Relaxed structures: Pnma MoO3(100) on P42/nmc HfO2(101)

5 cells of MoO3(100) on 3 of HfO2(101), with [010] along [010]; the film is strained by −3.3% and −3.6% in the plane and +4.4% along its normal. The learned potential PET-MAD placed the film on the substrate, for up to three pairs of terminations. DFT then relaxed up to 6 Å on each side of the interface, with the rest of the substrate held and the rest of the film rigid, and the same atoms of each slab alone.

The interface (42 Hf, 30 Mo and 174 O atoms), relaxed in r2SCAN+rVV10:
246
Lattice="3.5642 0 0 0 18.7949 0 0 0 56" pbc="T T F"
O 1.766 5.683 7.027
O 1.766 11.947 7.027
O 1.766 18.212 7.027
O 0 2.238 7.231
O 0 8.503 7.231
O 0 14.768 7.231
Hf 1.776 1.302 7.862
Hf 1.776 7.567 7.862
Hf 1.776 13.832 7.862
Hf 0.012 4.524 7.958
Hf 0.012 10.789 7.958
Hf 0.012 17.054 7.958
O 1.786 3.644 8.543
O 1.786 9.909 8.543
O 1.786 16.174 8.543
O 3.558 0.114 8.787
O 3.558 6.379 8.787
O 3.558 12.644 8.787
O 1.778 1.509 9.929
O 1.778 7.774 9.929
O 1.778 14.039 9.929
O 0.002 4.261 10.192
O 0.002 10.526 10.192
O 0.002 16.791 10.192
Hf 0.001 0.277 10.832
Hf 1.781 3.38 10.788
Hf 0.001 6.542 10.832
Hf 1.781 9.645 10.788
Hf 0.001 12.807 10.832
Hf 1.781 15.91 10.788
O 1.782 5.679 11.415
O 1.782 11.944 11.415
O 1.782 18.209 11.415
O 0 2.149 11.682
O 0 8.414 11.682
O 0 14.679 11.682
O 1.782 3.565 12.872
O 1.782 9.83 12.872
O 1.782 16.095 12.872
O 0 0.022 13.156
O 0 6.287 13.156
O 0 12.552 13.156
Hf 0 2.3 13.747
Hf 1.782 5.433 13.747
Hf 0 8.565 13.747
Hf 1.782 11.698 13.747
Hf 0 14.83 13.747
Hf 1.782 17.963 13.747
O 1.782 1.446 14.338
O 1.782 7.711 14.338
O 1.782 13.976 14.338
O 0 4.168 14.622
O 0 10.433 14.622
O 0 16.698 14.622
O 1.782 5.593 15.803
O 1.782 11.858 15.803
O 1.782 18.123 15.803
O 0 2.05 16.087
O 0 8.315 16.087
O 0 14.579 16.087
Hf 1.782 1.196 16.678
Hf 0 4.328 16.678
Hf 1.782 7.461 16.678
Hf 0 10.593 16.678
Hf 1.782 13.726 16.678
Hf 0 16.858 16.678
O 1.782 3.474 17.269
O 1.782 9.739 17.269
O 1.782 16.004 17.269
O 0 6.196 17.553
O 0 12.461 17.553
O 0 18.726 17.553
O 1.782 1.356 18.734
O 1.782 7.621 18.734
O 1.782 13.886 18.734
O 0 4.077 19.019
O 0 10.342 19.019
O 0 16.607 19.019
Hf 0 0.091 19.609
Hf 1.782 3.223 19.609
Hf 0 6.356 19.609
Hf 1.782 9.488 19.609
Hf 0 12.621 19.609
Hf 1.782 15.753 19.609
O 1.782 5.502 20.2
O 1.782 11.767 20.2
O 1.782 18.032 20.2
O 0 1.959 20.484
O 0 8.224 20.484
O 0 14.489 20.484
O 1.769 3.384 21.664
O 1.796 9.663 21.68
O 1.746 15.894 21.665
O 0.042 6.123 21.925
O 3.562 18.621 21.941
O 3.534 12.368 21.988
Hf 0.018 2.155 22.54
Hf 1.824 5.281 22.523
Hf 1.787 17.76 22.506
Hf 0.111 8.374 22.566
Hf 1.748 11.511 22.586
Hf 3.483 14.624 22.569
O 1.799 1.267 23.133
O 1.888 7.52 23.131
O 1.703 13.804 23.2
O 3.527 4.033 23.374
O 3.468 16.493 23.435
O 0.067 10.233 23.483
O 1.652 17.954 24.534
O 1.708 5.417 24.567
O 1.845 11.701 24.629
O 0.013 1.907 24.761
O 0.16 7.988 24.869
O 3.452 14.362 24.951
Hf 1.834 1.037 25.343
Hf 0.009 4.161 25.423
Hf 2.007 7.221 25.517
Hf 0.195 10.426 25.531
Hf 3.453 16.773 25.464
Hf 1.603 13.531 25.557
O 1.798 3.236 26.03
O 1.978 9.454 26.041
O 1.671 15.895 26.122
O 3.368 18.673 26.274
O 3.368 5.891 26.435
O 0.145 12.231 26.451
O 1.504 7.066 27.95
O 1.513 13.938 27.968
O 0.974 2.263 28.196
O 0.777 10.062 28.209
O 1.361 18.006 28.241
O 1.19 4.606 29.5
Mo 1.35 6.673 29.583
Mo 1.363 14.095 29.647
Mo 1.095 2.842 29.755
Mo 1.015 10.316 29.848
O 1.239 15.828 29.874
Mo 1.268 17.941 29.898
O 1.19 12.068 29.955
O 3.051 6.317 30.172
O 1.21 0.849 30.34
O 1.176 8.298 30.251
O 3.076 13.87 30.289
O 2.918 2.732 30.42
O 2.864 10.118 30.491
O 3.03 17.588 30.473
O 1.182 2.718 32.301
O 1.213 6.395 32.27
O 1.15 10.21 32.317
O 1.234 13.939 32.266
O 1.227 17.689 32.324
O 2.99 0.699 32.622
O 2.976 4.459 32.614
O 2.962 8.206 32.608
O 2.976 11.971 32.612
O 3.009 15.718 32.617
Mo 2.964 2.441 32.916
Mo 3 6.197 32.916
Mo 2.933 9.947 32.917
Mo 3.015 13.71 32.913
Mo 3.007 17.459 32.921
O 2.982 2.522 34.583
O 2.982 6.282 34.583
O 2.982 10.04 34.583
O 2.982 13.799 34.583
O 2.982 17.558 34.583
O 1.2 0.643 35.239
O 1.2 4.402 35.239
O 1.2 8.161 35.239
O 1.2 11.919 35.239
O 1.2 15.678 35.239
Mo 1.202 0.56 36.912
Mo 1.202 4.319 36.912
Mo 1.202 8.078 36.912
Mo 1.202 11.837 36.912
Mo 1.202 15.596 36.912
O 1.202 2.592 37.212
O 1.202 6.351 37.212
O 1.202 10.11 37.212
O 1.202 13.869 37.212
O 1.202 17.628 37.212
O 2.985 0.811 37.518
O 2.985 4.57 37.518
O 2.985 8.329 37.518
O 2.985 12.088 37.518
O 2.985 15.847 37.518
O 1.181 0.737 39.41
O 1.181 4.496 39.41
O 1.181 8.255 39.41
O 1.181 12.014 39.41
O 1.181 15.773 39.41
O 2.965 2.719 39.723
O 2.965 6.478 39.723
O 2.965 10.237 39.723
O 2.965 13.996 39.723
O 2.965 17.755 39.723
Mo 2.965 0.992 40.015
Mo 2.965 4.751 40.015
Mo 2.965 8.51 40.015
Mo 2.965 12.269 40.015
Mo 2.965 16.028 40.015
O 2.966 0.903 41.684
O 2.966 4.662 41.684
O 2.966 8.421 41.684
O 2.966 12.18 41.684
O 2.966 15.939 41.684
O 1.189 2.785 42.348
O 1.189 6.545 42.348
O 1.189 10.303 42.348
O 1.189 14.062 42.348
O 1.189 17.821 42.348
Mo 1.187 2.864 44.015
Mo 1.187 6.622 44.015
Mo 1.187 10.382 44.015
Mo 1.187 14.14 44.015
Mo 1.187 17.899 44.015
O 1.185 0.838 44.329
O 1.185 4.597 44.329
O 1.185 8.356 44.329
O 1.185 12.115 44.329
O 1.185 15.874 44.329
O 2.967 2.624 44.63
O 2.967 6.383 44.63
O 2.967 10.142 44.63
O 2.967 13.901 44.63
O 2.967 17.66 44.63
O 1.185 2.679 46.633
O 1.185 6.438 46.633
O 1.185 10.197 46.633
O 1.185 13.956 46.633
O 1.185 17.715 46.633
O 2.969 0.705 46.934
O 2.969 4.464 46.934
O 2.969 8.223 46.934
O 2.969 11.982 46.934
O 2.969 15.741 46.934
Mo 2.965 2.447 47.245
Mo 2.965 6.206 47.245
Mo 2.965 9.965 47.245
Mo 2.965 13.724 47.245
Mo 2.965 17.483 47.245
O 2.965 2.527 48.907
O 2.965 6.286 48.907
O 2.965 10.045 48.907
O 2.965 13.804 48.907
O 2.965 17.563 48.907

The strained slab of Pnma MoO3(100) alone (30 Mo and 90 O atoms), relaxed in r2SCAN+rVV10:
120
Lattice="3.5642 0 0 0 18.7949 0 0 0 34.56" pbc="T T F"
O 1.16 2.803 6.927
O 1.157 6.543 6.926
O 1.161 10.316 6.925
O 1.166 14.07 6.928
O 1.166 17.824 6.926
Mo 1.159 2.886 8.59
Mo 1.157 6.643 8.589
Mo 1.161 10.404 8.589
Mo 1.167 14.162 8.591
Mo 1.166 17.921 8.588
O 1.167 0.865 8.89
O 1.16 4.624 8.9
O 1.159 8.383 8.887
O 1.163 12.142 8.898
O 1.168 15.901 8.894
O 2.942 2.634 9.201
O 2.94 6.395 9.201
O 2.944 10.153 9.2
O 2.95 13.912 9.202
O 2.949 17.672 9.2
O 1.168 2.713 11.124
O 1.168 6.474 11.125
O 1.167 10.232 11.124
O 1.165 13.991 11.125
O 1.165 17.751 11.124
O 2.949 0.723 11.423
O 2.949 4.482 11.424
O 2.948 8.242 11.423
O 2.947 12 11.423
O 2.947 15.76 11.424
Mo 2.951 2.458 11.732
Mo 2.951 6.218 11.732
Mo 2.95 9.977 11.732
Mo 2.948 13.735 11.732
Mo 2.948 17.495 11.732
O 2.95 2.552 13.398
O 2.95 6.311 13.398
O 2.95 10.07 13.398
O 2.95 13.829 13.398
O 2.95 17.588 13.398
O 1.168 0.672 14.054
O 1.168 4.431 14.054
O 1.168 8.19 14.054
O 1.168 11.949 14.054
O 1.168 15.708 14.054
Mo 1.17 0.589 15.728
Mo 1.17 4.348 15.728
Mo 1.17 8.107 15.728
Mo 1.17 11.866 15.728
Mo 1.17 15.625 15.728
O 1.169 2.621 16.028
O 1.169 6.38 16.028
O 1.169 10.139 16.028
O 1.169 13.898 16.028
O 1.169 17.657 16.028
O 2.952 0.841 16.334
O 2.952 4.6 16.334
O 2.952 8.359 16.334
O 2.952 12.118 16.334
O 2.952 15.877 16.334
O 1.149 0.767 18.225
O 1.149 4.526 18.225
O 1.149 8.285 18.225
O 1.149 12.044 18.225
O 1.149 15.803 18.225
O 2.932 2.748 18.538
O 2.932 6.507 18.538
O 2.932 10.266 18.538
O 2.932 14.025 18.538
O 2.932 17.784 18.538
Mo 2.932 1.022 18.831
Mo 2.932 4.78 18.831
Mo 2.932 8.54 18.831
Mo 2.932 12.299 18.831
Mo 2.932 16.058 18.831
O 2.933 0.932 20.499
O 2.933 4.691 20.499
O 2.933 8.45 20.499
O 2.933 12.209 20.499
O 2.933 15.968 20.499
O 1.156 2.815 21.163
O 1.156 6.574 21.163
O 1.156 10.333 21.163
O 1.156 14.092 21.163
O 1.156 17.851 21.163
Mo 1.154 2.893 22.831
Mo 1.154 6.652 22.831
Mo 1.154 10.411 22.831
Mo 1.154 14.17 22.831
Mo 1.154 17.929 22.831
O 1.152 0.867 23.144
O 1.152 4.626 23.144
O 1.152 8.385 23.144
O 1.152 12.144 23.144
O 1.152 15.903 23.144
O 2.934 2.653 23.445
O 2.934 6.412 23.445
O 2.934 10.171 23.445
O 2.934 13.93 23.445
O 2.934 17.689 23.445
O 1.152 2.708 25.449
O 1.152 6.467 25.449
O 1.152 10.226 25.449
O 1.152 13.985 25.449
O 1.152 17.744 25.449
O 2.936 0.734 25.75
O 2.936 4.493 25.75
O 2.936 8.252 25.75
O 2.936 12.011 25.75
O 2.936 15.77 25.75
Mo 2.932 2.476 26.061
Mo 2.932 6.235 26.061
Mo 2.932 9.994 26.061
Mo 2.932 13.753 26.061
Mo 2.932 17.512 26.061
O 2.932 2.556 27.723
O 2.932 6.315 27.723
O 2.932 10.074 27.723
O 2.932 13.833 27.723
O 2.932 17.592 27.723
